Relaxed structures: Pnma Pt2Ge3(100) on Fd-3m Ti2C(111)

3 cells of Pt2Ge3(100) on 2 of Ti2C(111), with [001] along [10-1]; the film is strained by +2.4% and −1.8% in the plane and −0.1% along its normal. The learned potential PET-MAD placed the film on the substrate, for up to three pairs of terminations. DFT then relaxed up to 6 Å on each side of the interface, with the rest of the substrate held and the rest of the film rigid, and the same atoms of each slab alone.

The interface (24 C, 36 Ge, 24 Pt and 48 Ti atoms), relaxed in r2SCAN+rVV10:
132
Lattice="6.0895 0 0 0 10.5473 0 0 0 43.2" pbc="T T F"
C 0 3.521 6.633
C 3.045 8.795 6.633
Ti 1.416 2.699 7.713
Ti 4.669 2.699 7.711
Ti 6.087 5.16 7.713
Ti 1.624 7.972 7.711
Ti 4.461 7.973 7.713
Ti 3.042 10.434 7.713
Ti 6.083 0.003 7.824
Ti 3.038 5.277 7.824
C 6.088 1.763 8.943
C 1.517 4.396 8.944
C 4.567 4.394 8.942
C 3.043 7.037 8.943
C 1.522 9.668 8.942
C 4.562 9.669 8.944
Ti 1.456 0.844 10.143
Ti 4.628 0.845 10.147
Ti 6.086 3.519 10.131
Ti 3.042 3.595 10.143
Ti 1.584 6.118 10.147
Ti 4.501 6.118 10.143
Ti 3.041 8.793 10.131
Ti 6.087 8.868 10.143
C 0 0 11.399
C 3.045 5.274 11.399
Ti 0 1.675 12.656
Ti 3.045 1.758 12.715
Ti 1.595 4.436 12.656
Ti 4.495 4.436 12.656
Ti 3.045 6.948 12.656
Ti 0 7.032 12.715
Ti 1.45 9.71 12.656
Ti 4.639 9.71 12.656
C 1.522 0.879 13.87
C 4.567 0.879 13.87
C 3.045 3.516 13.87
C 1.522 6.153 13.87
C 4.567 6.153 13.87
C 0 8.789 13.87
Ti 0 0 15.024
Ti 3.045 5.274 15.024
Ti 3.045 0.083 15.083
Ti 1.595 2.595 15.083
Ti 4.495 2.595 15.083
Ti 0 5.357 15.083
Ti 1.45 7.869 15.083
Ti 4.639 7.869 15.083
C 6.086 7.028 16.34
C 3.048 1.761 16.362
Ti 4.495 0.927 17.641
Ti 1.59 0.951 17.643
Ti 3.087 3.426 17.645
Ti 1.457 6.209 17.603
Ti 4.635 6.179 17.611
Ti 6.088 8.709 17.594
Ti 0.029 3.508 17.696
Ti 3.023 8.801 17.678
C 2.998 0.011 18.85
C 0.009 5.273 18.797
C 1.541 7.926 18.827
C 4.553 7.907 18.775
C 4.615 2.627 18.877
C 1.568 2.661 18.864
Ti 1.588 4.46 19.911
Ti 0.003 7.051 19.909
Ti 4.497 9.653 19.916
Ti 3.084 1.747 20.044
Ti 1.509 9.633 20.045
Ti 0.06 1.877 20.086
Ti 4.685 4.364 20.064
Ti 3.09 7.109 20.053
Pt 5.292 0.371 22.042
Ge 5.328 8.419 22.017
Ge 0.607 3.698 22.131
Ge 5.105 5.852 22.146
Ge 1.716 0.781 22.156
Pt 2.899 4.87 22.225
Ge 1.62 7.112 22.187
Pt 3.011 9.159 22.267
Ge 4.042 2.505 22.556
Pt 0.454 2.065 23.947
Pt 0.631 9.011 23.935
Pt 0.649 5.563 23.975
Ge 2.91 2.063 24.816
Ge 3.038 5.452 24.802
Ge 3.02 9.066 24.798
Ge 5.811 0.22 25.408
Ge 5.829 3.812 25.516
Ge 5.844 7.311 25.454
Pt 3.582 0.275 26.488
Pt 3.589 7.271 26.46
Pt 3.583 3.796 26.553
Pt 1.209 2.026 26.737
Pt 1.209 5.542 26.737
Pt 1.209 9.058 26.737
Ge 5.04 2.024 27.79
Ge 5.04 5.54 27.79
Ge 5.04 9.056 27.79
Ge 1.83 0.279 28.436
Ge 1.83 3.795 28.436
Ge 1.83 7.311 28.436
Pt 4.176 0.259 29.416
Pt 4.176 3.774 29.416
Pt 4.176 7.29 29.416
Ge 0.347 0.244 30.443
Ge 0.347 3.76 30.443
Ge 0.347 7.276 30.443
Ge 3.391 2.005 30.99
Ge 3.391 5.52 30.99
Ge 3.391 9.036 30.99
Pt 1.131 2.006 32
Pt 1.131 5.522 32
Pt 1.131 9.038 32
Ge 4.877 2.008 33.004
Ge 4.877 5.524 33.004
Ge 4.877 9.04 33.004
Ge 1.992 0.248 33.658
Ge 1.992 3.764 33.658
Ge 1.992 7.279 33.658
Pt 4.242 0.249 34.734
Pt 4.242 3.765 34.734
Pt 4.242 7.28 34.734
Pt 0.526 2.009 34.877
Pt 0.526 5.525 34.877
Pt 0.526 9.041 34.877
Ge 2.86 2.002 35.917
Ge 2.86 5.518 35.917
Ge 2.86 9.034 35.917
Ge 5.982 0.248 36.609
Ge 5.982 3.763 36.609
Ge 5.982 7.279 36.609

The strained slab of Pnma Pt2Ge3(100) alone (36 Ge and 24 Pt atoms), relaxed in r2SCAN+rVV10:
60
Lattice="6.0895 0 0 0 10.5473 0 0 0 28.8" pbc="T T F"
Ge 5.904 5.819 6.848
Ge 5.181 8.246 7.421
Ge 2.183 6.871 7.505
Ge 1.383 0.36 7.643
Ge 1.59 3.955 7.609
Pt 3.01 9.152 7.874
Pt 3.825 5.021 8.044
Pt 5.087 0.264 8.115
Ge 4.435 2.596 8.28
Pt 0.72 2.19 9.182
Pt 0.492 5.709 9.331
Pt 0.596 8.754 9.269
Ge 2.921 5.517 10.249
Ge 2.978 2.079 10.256
Ge 2.938 9.074 10.286
Ge 5.83 0.225 10.66
Ge 5.833 3.829 10.85
Ge 5.768 7.339 10.98
Pt 3.593 0.29 11.922
Pt 3.53 7.306 11.927
Pt 3.568 3.82 11.976
Pt 1.174 2.047 12.149
Pt 1.174 5.562 12.149
Pt 1.174 9.078 12.149
Ge 5.005 2.044 13.202
Ge 5.005 5.56 13.202
Ge 5.005 9.076 13.202
Ge 1.795 0.299 13.848
Ge 1.795 3.815 13.848
Ge 1.795 7.331 13.848
Pt 4.141 0.279 14.827
Pt 4.141 3.795 14.827
Pt 4.141 7.31 14.827
Ge 0.313 0.265 15.855
Ge 0.313 3.781 15.855
Ge 0.313 7.296 15.855
Ge 3.357 2.025 16.402
Ge 3.357 5.541 16.402
Ge 3.357 9.056 16.402
Pt 1.097 2.027 17.411
Pt 1.097 5.543 17.411
Pt 1.097 9.058 17.411
Ge 4.842 2.029 18.415
Ge 4.842 5.545 18.415
Ge 4.842 9.06 18.415
Ge 1.958 0.268 19.07
Ge 1.958 3.784 19.07
Ge 1.958 7.3 19.07
Pt 4.207 0.269 20.146
Pt 4.207 3.785 20.146
Pt 4.207 7.301 20.146
Pt 0.492 2.03 20.288
Pt 0.492 5.545 20.288
Pt 0.492 9.061 20.288
Ge 2.825 2.023 21.328
Ge 2.825 5.538 21.328
Ge 2.825 9.054 21.328
Ge 5.948 0.268 22.02
Ge 5.948 3.784 22.02
Ge 5.948 7.3 22.02

The interface (24 C, 36 Ge, 24 Pt and 48 Ti atoms), relaxed in r2SCAN+rVV10:
132
Lattice="6.0895 0 0 0 10.5473 0 0 0 43.2" pbc="T T F"
C 0 3.521 6.515
C 3.045 8.795 6.515
Ti 1.416 2.699 7.594
Ti 4.669 2.699 7.593
Ti 6.087 5.16 7.595
Ti 1.624 7.972 7.593
Ti 4.461 7.973 7.594
Ti 3.042 10.434 7.595
Ti 6.083 0.003 7.706
Ti 3.038 5.277 7.706
C 6.088 1.763 8.824
C 1.517 4.396 8.826
C 4.567 4.394 8.823
C 3.043 7.037 8.824
C 1.522 9.668 8.823
C 4.562 9.669 8.826
Ti 1.456 0.844 10.025
Ti 4.628 0.845 10.029
Ti 6.086 3.519 10.013
Ti 3.042 3.595 10.025
Ti 1.584 6.118 10.029
Ti 4.501 6.118 10.025
Ti 3.041 8.793 10.013
Ti 6.087 8.868 10.025
C 0 0 11.281
C 3.045 5.274 11.281
Ti 0 1.675 12.538
Ti 1.595 4.436 12.538
Ti 4.495 4.436 12.538
Ti 3.045 6.948 12.538
Ti 1.45 9.71 12.538
Ti 4.639 9.71 12.538
Ti 3.045 1.758 12.597
Ti 0 7.032 12.597
C 1.522 0.879 13.752
C 4.567 0.879 13.752
C 3.045 3.516 13.752
C 1.522 6.153 13.752
C 4.567 6.153 13.752
C 0 8.789 13.752
Ti 0 0 14.906
Ti 3.045 5.274 14.906
Ti 3.045 0.083 14.965
Ti 1.595 2.595 14.965
Ti 4.495 2.595 14.965
Ti 0 5.357 14.965
Ti 1.45 7.869 14.965
Ti 4.639 7.869 14.965
C 3.058 1.762 16.24
C 6.086 7.024 16.224
Ti 1.602 0.917 17.493
Ti 4.51 0.923 17.53
Ti 3.044 3.431 17.523
Ti 1.44 6.169 17.482
Ti 4.648 6.189 17.501
Ti 6.087 8.706 17.468
Ti 3.064 8.798 17.524
Ti 6.07 3.512 17.606
C 1.516 7.927 18.647
C 1.495 2.638 18.72
C 4.591 7.932 18.701
C 3.066 10.505 18.699
C 4.571 2.636 18.77
C 6.076 5.26 18.753
Ti 3.027 7.059 19.724
Ti 3.007 1.723 19.786
Ti 0.039 7.045 19.819
Ti 1.484 9.69 19.81
Ti 0.013 1.878 20.007
Ti 1.427 4.335 19.97
Ti 4.556 4.374 19.956
Ti 4.493 9.584 20.011
Ge 2.772 8.589 21.825
Ge 2.848 2.911 21.948
Ge 2.654 5.796 21.851
Ge 6.014 0.156 21.982
Pt 2.389 0.47 22.056
Ge 5.77 3.932 22.228
Ge 5.633 7.494 22.329
Pt 4.692 1.895 23.378
Pt 4.514 9.424 23.524
Pt 1.787 4.25 23.601
Pt 4.326 5.71 23.738
Pt 1.812 7.322 23.673
Ge 0.695 2.168 24.606
Ge 0.632 9.3 24.66
Ge 0.294 5.748 24.982
Ge 3.793 3.695 25.206
Ge 3.771 0.479 25.309
Ge 3.788 7.663 25.302
Pt 1.465 0.473 26.259
Pt 1.445 3.925 26.332
Pt 1.433 7.501 26.38
Ge 5.272 0.448 27.339
Ge 5.272 3.963 27.339
Ge 5.272 7.479 27.339
Ge 2.23 2.206 27.878
Ge 2.23 5.722 27.878
Ge 2.23 9.238 27.878
Pt 4.487 2.221 28.912
Pt 4.487 5.737 28.912
Pt 4.487 9.253 28.912
Ge 0.747 2.245 29.887
Ge 0.747 5.761 29.887
Ge 0.747 9.277 29.887
Ge 3.623 0.474 30.538
Ge 3.623 3.99 30.538
Ge 3.623 7.506 30.538
Pt 1.365 0.477 31.589
Pt 1.365 3.993 31.589
Pt 1.365 7.509 31.589
Pt 5.062 2.225 31.807
Pt 5.062 5.74 31.807
Pt 5.062 9.256 31.807
Ge 2.792 2.233 32.837
Ge 2.792 5.749 32.837
Ge 2.792 9.265 32.837
Ge 5.682 0.467 33.496
Ge 5.682 3.982 33.496
Ge 5.682 7.498 33.496
Pt 1.929 0.471 34.493
Pt 1.929 3.987 34.493
Pt 1.929 7.502 34.493
Ge 4.187 0.476 35.488
Ge 4.187 3.992 35.488
Ge 4.187 7.507 35.488
Ge 1.259 2.23 36.13
Ge 1.259 5.746 36.13
Ge 1.259 9.262 36.13
Pt 5.069 2.234 36.812
Pt 5.069 5.749 36.812
Pt 5.069 9.265 36.812

The strained slab of Pnma Pt2Ge3(100) alone (36 Ge and 24 Pt atoms), relaxed in r2SCAN+rVV10:
60
Lattice="6.0895 0 0 0 10.5473 0 0 0 28.8" pbc="T T F"
Ge 2.753 2.179 6.812
Ge 2.755 5.695 6.811
Ge 2.753 9.21 6.812
Ge 5.894 0.421 7.592
Ge 5.895 3.937 7.593
Ge 5.895 7.453 7.593
Pt 2.176 0.421 8.553
Pt 2.176 3.939 8.553
Pt 2.176 7.452 8.553
Pt 4.503 2.18 8.727
Pt 4.503 5.695 8.727
Pt 4.503 9.211 8.727
Ge 0.696 2.179 9.803
Ge 0.695 5.695 9.805
Ge 0.695 9.211 9.804
Ge 3.872 0.422 10.473
Ge 3.871 3.937 10.473
Ge 3.871 7.453 10.474
Pt 1.552 0.42 11.468
Pt 1.552 3.936 11.468
Pt 1.552 7.452 11.468
Ge 5.398 0.416 12.475
Ge 5.398 3.932 12.475
Ge 5.398 7.448 12.475
Ge 2.356 2.175 13.014
Ge 2.356 5.691 13.014
Ge 2.356 9.207 13.014
Pt 4.614 2.19 14.048
Pt 4.614 5.706 14.048
Pt 4.614 9.222 14.048
Ge 0.873 2.214 15.023
Ge 0.873 5.73 15.023
Ge 0.873 9.246 15.023
Ge 3.75 0.443 15.674
Ge 3.75 3.959 15.674
Ge 3.75 7.475 15.674
Pt 1.491 0.446 16.725
Pt 1.491 3.962 16.725
Pt 1.491 7.478 16.725
Pt 5.188 2.193 16.943
Pt 5.188 5.709 16.943
Pt 5.188 9.225 16.943
Ge 2.918 2.202 17.973
Ge 2.918 5.718 17.973
Ge 2.918 9.234 17.973
Ge 5.808 0.435 18.632
Ge 5.808 3.951 18.632
Ge 5.808 7.467 18.632
Pt 2.055 0.44 19.629
Pt 2.055 3.955 19.629
Pt 2.055 7.471 19.629
Ge 4.313 0.445 20.624
Ge 4.313 3.961 20.624
Ge 4.313 7.476 20.624
Ge 1.385 2.199 21.266
Ge 1.385 5.715 21.266
Ge 1.385 9.231 21.266
Pt 5.195 2.203 21.948
Pt 5.195 5.718 21.948
Pt 5.195 9.234 21.948

The interface (24 C, 36 Ge, 24 Pt and 48 Ti atoms), relaxed in r2SCAN+rVV10:
132
Lattice="6.0895 0 0 0 10.5473 0 0 0 43.2" pbc="T T F"
Ti 1.581 0.913 6.904
Ti 4.503 0.916 6.905
Ti 3.043 3.446 6.905
Ti 6.083 3.515 6.94
Ti 1.458 6.19 6.905
Ti 4.626 6.187 6.904
Ti 6.088 8.72 6.905
Ti 3.038 8.789 6.94
C 3.044 -0.001 8.062
C 1.517 2.638 8.062
C 4.566 2.637 8.065
C 6.088 5.273 8.062
C 1.522 7.911 8.065
C 4.562 7.911 8.062
Ti 3.041 1.761 9.242
Ti 6.086 7.034 9.242
Ti 6.089 1.838 9.275
Ti 1.454 4.357 9.274
Ti 4.632 4.359 9.277
Ti 3.044 7.111 9.275
Ti 1.587 9.633 9.277
Ti 4.499 9.631 9.274
C 0 3.516 10.535
C 3.045 8.79 10.535
Ti 0 0 11.847
Ti 1.45 2.679 11.788
Ti 4.639 2.679 11.788
Ti 0 5.19 11.788
Ti 3.045 5.274 11.847
Ti 1.595 7.952 11.788
Ti 4.495 7.952 11.788
Ti 3.045 10.464 11.788
C 0 1.758 13.002
C 1.522 4.395 13.002
C 4.567 4.395 13.002
C 3.045 7.032 13.002
C 1.522 9.668 13.002
C 4.567 9.668 13.002
Ti 1.45 0.837 14.215
Ti 4.639 0.837 14.215
Ti 0 3.516 14.156
Ti 3.045 3.599 14.215
Ti 1.595 6.111 14.215
Ti 4.495 6.111 14.215
Ti 3.045 8.789 14.156
Ti 0 8.873 14.215
C 3.062 5.26 15.48
C 6.075 10.546 15.486
Ti 1.618 4.418 16.739
Ti 3.071 6.938 16.728
Ti 1.46 9.719 16.723
Ti 6.062 1.671 16.752
Ti 3.045 1.751 16.817
Ti 4.521 4.42 16.764
Ti 0.007 7.009 16.773
Ti 4.617 9.695 16.761
C 1.524 6.136 17.907
C 0.029 8.755 17.898
C 1.516 0.906 17.953
C 4.51 0.858 18.019
C 3.073 3.495 17.989
C 4.594 6.163 17.966
Ti 6.085 10.541 19.028
Ti 3.061 5.262 19.062
Ti 1.568 7.861 19.057
Ti 2.953 0.053 19.243
Ti 1.593 2.65 19.178
Ti 6.079 5.401 19.208
Ti 4.735 7.863 19.216
Ti 4.449 2.524 19.278
C 2.95 1.685 20.443
C 0.209 7.078 20.418
Pt 0.376 9.053 21.141
Pt 0.555 1.423 21.161
Pt 1.521 5.495 21.206
Ge 4.048 4.974 21.603
Ge 3.964 8.738 21.715
Ge 4.303 1.6 21.968
Ge 1.367 3.404 22.423
Ge 1.196 7.385 22.76
Ge 1.375 10.447 22.846
Pt 3.503 6.752 23.338
Pt 3.636 3.442 23.556
Pt 3.644 10.377 23.595
Ge 5.97 3.422 24.502
Ge 5.734 6.842 24.521
Ge 5.911 10.397 24.658
Ge 2.736 1.666 25.158
Ge 2.704 5.156 25.191
Ge 2.718 8.6 25.163
Pt 0.459 1.687 26.236
Pt 0.432 5.161 26.22
Pt 0.442 8.601 26.259
Pt 4.146 3.389 26.46
Pt 4.146 6.904 26.46
Pt 4.146 10.42 26.46
Ge 1.887 3.386 27.513
Ge 1.887 6.902 27.513
Ge 1.887 10.418 27.513
Ge 4.767 1.641 28.16
Ge 4.767 5.157 28.16
Ge 4.767 8.673 28.16
Pt 1.024 1.621 29.139
Pt 1.024 5.136 29.139
Pt 1.024 8.652 29.139
Ge 3.284 1.606 30.166
Ge 3.284 5.122 30.166
Ge 3.284 8.638 30.166
Ge 0.239 3.366 30.713
Ge 0.239 6.882 30.713
Ge 0.239 10.398 30.713
Pt 4.068 3.368 31.723
Pt 4.068 6.884 31.723
Pt 4.068 10.4 31.723
Ge 1.724 3.37 32.727
Ge 1.724 6.886 32.727
Ge 1.724 10.402 32.727
Ge 4.929 1.61 33.381
Ge 4.929 5.126 33.381
Ge 4.929 8.641 33.381
Pt 1.089 1.611 34.457
Pt 1.089 5.127 34.457
Pt 1.089 8.643 34.457
Pt 3.463 3.371 34.6
Pt 3.463 6.887 34.6
Pt 3.463 10.403 34.6
Ge 5.796 3.364 35.64
Ge 5.796 6.88 35.64
Ge 5.796 10.396 35.64
Ge 2.83 1.61 36.332
Ge 2.83 5.125 36.332
Ge 2.83 8.641 36.332
